Relaxed structures from a DFT study of the aqueous equilibrium [Ca(H2O)8]²⁺ + C2H6O7P2²⁻ ⇌ [Ca(C2H6O7P2)(H2O)5] + 3 H2O; ligand, in any protonation state: 1-hydroxyethane-1,1-diphosphonate

They can include metastable forms and fragments. Learned potentials proposed many of the starting structures.

A dissolved species (2 C, 1 Ca, 16 H, 12 O and 2 P atoms, singlet), relaxed in B3LYP-D4 in a continuum of water:
33
pbc="F F F"
Ca 0.361 0.019 -1.571
O 1.594 -0.181 0.364
P 1.452 -0.1 1.87
O 1.714 1.418 2.355
O 2.328 -0.997 2.686
C -0.349 -0.369 2.264
C -0.602 -0.23 3.764
O -0.714 -1.701 1.889
P -1.347 0.857 1.29
O -1.486 0.337 -0.118
O -2.796 0.934 1.988
O -0.724 2.224 1.453
H -1.646 -0.486 3.992
H 0.056 -0.913 4.322
H -0.411 0.796 4.107
O -0.409 -2.268 -0.882
O 1.435 1.14 -3.455
O -1.412 -0.134 -3.197
O 1.909 -1.553 -2.619
O 0.562 2.416 -1.003
H 0.971 1.996 2.048
H -0.591 -1.841 0.924
H -3.357 0.156 1.825
H -1.286 -2.558 -1.182
H 0.168 -3.037 -1.012
H 1.309 2.079 -3.661
H 1.651 0.717 -4.299
H -1.29 -0.219 -4.155
H -2.282 -0.52 -3.011
H 2.138 -2.399 -2.205
H 2.728 -1.244 -3.036
H 0.108 2.557 -0.139
H 0.217 3.102 -1.594

A dissolved species (2 C, 1 Ca, 18 H, 13 O and 2 P atoms, singlet), relaxed in B3LYP-D4 in a continuum of water:
36
pbc="F F F"
Ca 0.925 -0.928 0.638
O 0.951 1.258 -0.298
P 0.112 2.42 -0.79
O -0.314 3.343 0.462
O 0.702 3.31 -1.834
C -1.498 1.688 -1.338
C -1.3 0.868 -2.614
O -2.397 2.786 -1.557
P -2.156 0.655 0.051
O -1.451 -0.673 0.091
O -2.117 1.486 1.316
O -3.681 0.339 -0.364
H -0.553 0.078 -2.468
H -2.25 0.397 -2.914
H -0.964 1.526 -3.429
O 2.833 -0.408 2.086
O -0.044 -2.565 2.188
O 2.783 -0.486 -1.129
O 0.098 0.437 2.567
O 2.341 -2.997 0.629
O 0.19 -2.245 -1.35
H -0.947 2.845 1.039
H -3.183 2.456 -2.021
H -0.756 0.85 2.298
H -4.289 1.09 -0.257
H 3.747 -0.568 1.806
H 2.855 0.437 2.561
H 0.042 -3.512 1.999
H -0.962 -2.446 2.479
H 3.687 -0.371 -0.799
H 2.391 0.413 -1.121
H -0.09 -0.035 3.392
H 2.922 -3.153 1.389
H 2.917 -3.096 -0.145
H 0.2 -3.214 -1.335
H -0.742 -1.985 -1.229

A dissolved species (2 C, 1 Ca, 14 H, 11 O and 2 P atoms, singlet), relaxed in B3LYP-D4 in a continuum of water:
30
pbc="F F F"
Ca -1.508 -0.948 -0.535
O 0.538 -0.209 -1.389
P 1.022 1.188 -1.061
O 2.247 1.58 -2.035
O 0.016 2.297 -1.193
C 1.799 1.179 0.627
C 2.057 2.612 1.089
O 3.076 0.528 0.543
P 0.72 0.278 1.861
O -0.685 0.188 1.313
O 1.292 -1.25 1.775
O 0.925 0.813 3.238
H 2.619 2.601 2.034
H 1.113 3.15 1.25
H 2.644 3.156 0.334
O -3.537 -1.339 0.642
O -0.411 -2.89 0.344
O -2.286 -2.25 -2.363
O -2.348 1.076 -1.504
H 2.964 0.923 -2.054
H 2.945 -0.424 0.404
H 2.005 -1.45 2.405
H -4.349 -1.752 0.31
H -3.74 -1.044 1.543
H -0.02 -3.577 -0.217
H 0.323 -2.55 0.902
H -2.549 -1.918 -3.236
H -2.193 -3.21 -2.466
H -1.572 1.696 -1.434
H -3.107 1.547 -1.127

A dissolved species (2 C, 1 Ca, 20 H, 14 O and 2 P atoms, singlet), relaxed in B3LYP-D4 in a continuum of water:
39
pbc="F F F"
Ca -0.298 -0.506 -1.186
O -1.513 2.039 1.862
P 0.063 2.112 2.295
O 0.708 2.924 1.204
O 0.154 2.566 3.717
C 0.733 0.377 2.137
C 1.967 0.229 3.034
O 1.098 0.144 0.763
P -0.482 -0.966 2.507
O -1.433 -0.938 1.176
O 0.239 -2.283 2.409
O -1.278 -0.624 3.724
H 2.451 -0.739 2.838
H 2.692 1.031 2.824
H 1.694 0.281 4.097
O -2.027 1.208 -0.701
O -0.609 0.682 -3.346
O 0.69 2.147 -1.419
O -0.174 -2.207 -3.115
O -2.45 -1.635 -1.595
O 0.431 -2.691 -0.276
O 2.079 -0.501 -1.922
H -2.1 1.711 2.565
H 1.801 0.765 0.515
H -2.23 -0.392 1.282
H -2.037 1.956 -1.315
H -1.913 1.609 0.19
H -1.487 0.771 -3.746
H -0.371 1.572 -3.027
H 0.656 2.472 -0.483
H 1.626 2.197 -1.661
H 0.224 -3.061 -2.888
H 0.311 -1.91 -3.9
H -3.287 -1.152 -1.52
H -2.462 -2.047 -2.473
H 0.446 -2.666 0.716
H 1.311 -2.996 -0.54
H 2.5 -1.375 -1.955
H 2.276 -0.104 -2.785

A dissolved species (2 C, 1 Ca, 18 H, 13 O and 2 P atoms, singlet), relaxed in B3LYP-D4 in a continuum of water:
36
pbc="F F F"
Ca 0.928 -0.936 0.639
O 0.957 1.245 -0.303
P 0.126 2.413 -0.79
O -0.295 3.335 0.464
O 0.722 3.303 -1.831
C -1.489 1.694 -1.343
C -1.296 0.878 -2.622
O -2.381 2.798 -1.557
P -2.155 0.659 0.042
O -1.454 -0.671 0.082
O -2.113 1.487 1.309
O -3.68 0.351 -0.376
H -0.554 0.082 -2.479
H -2.248 0.415 -2.925
H -0.954 1.537 -3.434
O 2.83 -0.35 2.073
O -0.043 -2.599 2.154
O 2.766 -0.521 -1.144
O 0.079 0.41 2.57
O 2.373 -2.975 0.643
O 0.161 -2.254 -1.349
H -0.933 2.841 1.039
H -3.166 2.477 -2.03
H -0.767 0.835 2.295
H -4.286 1.102 -0.259
H 3.743 -0.504 1.787
H 2.842 0.515 2.51
H 0.064 -3.547 1.984
H -0.963 -2.496 2.443
H 3.682 -0.415 -0.845
H 2.387 0.383 -1.14
H -0.123 -0.068 3.387
H 2.744 -3.293 1.481
H 3.124 -2.962 0.03
H 0.127 -3.221 -1.303
H -0.756 -1.947 -1.203

A dissolved species with 12 outer waters (2 C, 1 Ca, 42 H, 25 O and 2 P atoms, singlet), relaxed in B3LYP-D4 in a continuum of water:
72
pbc="F F F"
Ca 0.425 -0.443 0.212
O 0.55 1.843 -0.49
P -0.098 2.883 -1.377
O -0.692 4.073 -0.468
O 0.755 3.502 -2.443
C -1.619 2.113 -2.088
C -1.262 1.104 -3.183
O -2.408 3.188 -2.615
P -2.532 1.332 -0.682
O -1.94 -0.029 -0.382
O -2.522 2.295 0.499
O -3.992 1.178 -1.28
H -0.562 0.341 -2.821
H -2.17 0.597 -3.544
H -0.797 1.633 -4.027
O 2.258 0.115 1.817
O -0.66 -2.07 1.77
O 2.331 -0.38 -1.408
O -0.631 1.01 2.146
O 1.948 -2.578 0.69
O -0.266 -1.932 -1.598
H -1.394 3.693 0.121
H -3.256 2.823 -2.918
H -1.33 1.52 1.677
H -4.776 1.361 -0.657
H 3.137 -0.032 1.397
H 2.214 1.077 2.009
H -0.114 -2.103 2.584
H -1.563 -1.774 2.026
H 3.162 -0.238 -0.905
H 2.325 0.32 -2.107
H -1.106 0.488 2.809
H 1.945 -2.698 1.657
H 2.888 -2.674 0.423
H -0.002 -2.877 -1.491
H -1.234 -1.916 -1.616
O 2.369 1.504 -3.402
H 1.833 2.28 -3.099
H 3.268 1.846 -3.519
O -1.442 -4.57 0.809
H -1.391 -5.212 1.533
H -1.145 -3.716 1.203
O 1.518 -1.957 3.467
H 1.792 -1.999 4.394
H 1.873 -1.112 3.103
O 0.717 -4.415 -0.932
H 1.23 -3.87 -0.289
H -0.071 -4.679 -0.405
O -5.985 1.527 0.348
H -5.491 1.499 1.209
H -6.382 2.411 0.306
O 4.528 -0.336 0.312
H 4.749 -1.276 0.114
H 5.352 0.167 0.242
O 1.537 2.797 1.924
H 1.298 2.58 0.992
H 0.757 2.452 2.4
O -4.268 1.376 2.453
H -4.003 0.434 2.363
H -3.616 1.83 1.871
O 2.886 -2.817 -2.575
H 2.604 -1.937 -2.219
H 2.149 -3.413 -2.364
O -3.233 -1.142 1.763
H -2.867 -0.787 0.913
H -3.86 -1.835 1.509
O 1.023 5.514 1.366
H 0.415 5.258 0.648
H 1.299 4.637 1.711
O 4.502 -2.958 -0.386
H 4.991 -3.779 -0.233
H 4.051 -3.048 -1.264

A dissolved species with 12 outer waters (2 C, 1 Ca, 40 H, 24 O and 2 P atoms, singlet), relaxed in B3LYP-D4 in a continuum of water:
69
pbc="F F F"
Ca 0.413 -0.014 -1.208
O 1.6 -0.299 0.765
P 1.357 -0.357 2.251
O 1.639 1.072 2.934
O 2.169 -1.376 3.008
C -0.46 -0.625 2.54
C -0.785 -0.591 4.033
O -0.824 -1.92 2.052
P -1.397 0.7 1.632
O -1.411 0.349 0.161
O -2.902 0.656 2.169
O -0.783 2.035 1.995
H -1.841 -0.854 4.186
H -0.161 -1.321 4.57
H -0.607 0.404 4.461
O -0.173 -2.329 -0.553
O 0.742 1.504 -3.126
O -1.423 -0.615 -2.792
O 2.067 -1.268 -2.438
O 0.825 2.347 -0.38
H 0.931 1.714 2.686
H -0.545 -2.043 1.109
H -3.342 -0.199 1.873
H -1.01 -2.706 -0.888
H 0.557 -2.974 -0.699
H 0.11 2.251 -3.018
H 0.549 1.125 -3.996
H -0.951 -1.016 -3.565
H -1.925 0.14 -3.139
H 2.29 -2.105 -1.966
H 2.907 -0.745 -2.529
H 0.428 2.393 0.513
H 0.287 2.959 -0.923
O 4.22 0.357 -2.527
H 4.312 0.798 -3.385
H 3.978 1.077 -1.89
O -1.862 4.253 0.71
H -1.572 4.129 -0.212
H -1.441 3.507 1.197
O 3.398 -3.289 1.528
H 2.96 -2.58 2.067
H 4.323 -3.011 1.453
O -4.297 2.899 0.705
H -3.504 3.486 0.731
H -4.033 2.144 1.263
O 2.23 -3.552 -0.902
H 2.433 -4.439 -1.234
H 2.687 -3.473 -0.021
O 2.813 -1.073 5.645
H 2.56 -1.194 4.697
H 2.669 -1.94 6.05
O -1.063 3.416 -2.137
H -1.866 2.84 -2.007
H -1.349 4.172 -2.672
O -3.08 1.701 -1.558
H -3.664 2.163 -0.917
H -2.52 1.144 -0.967
O -2.886 -2.382 -1.276
H -3.427 -2.976 -1.816
H -2.504 -1.722 -1.902
O 3.561 2.26 -0.668
H 3.888 3.142 -0.902
H 2.589 2.37 -0.545
O -3.594 -1.806 1.391
H -3.472 -1.922 0.421
H -2.732 -2.1 1.753
O 0.313 -1.779 -4.535
H 1.062 -1.62 -3.913
H 0.542 -1.294 -5.342
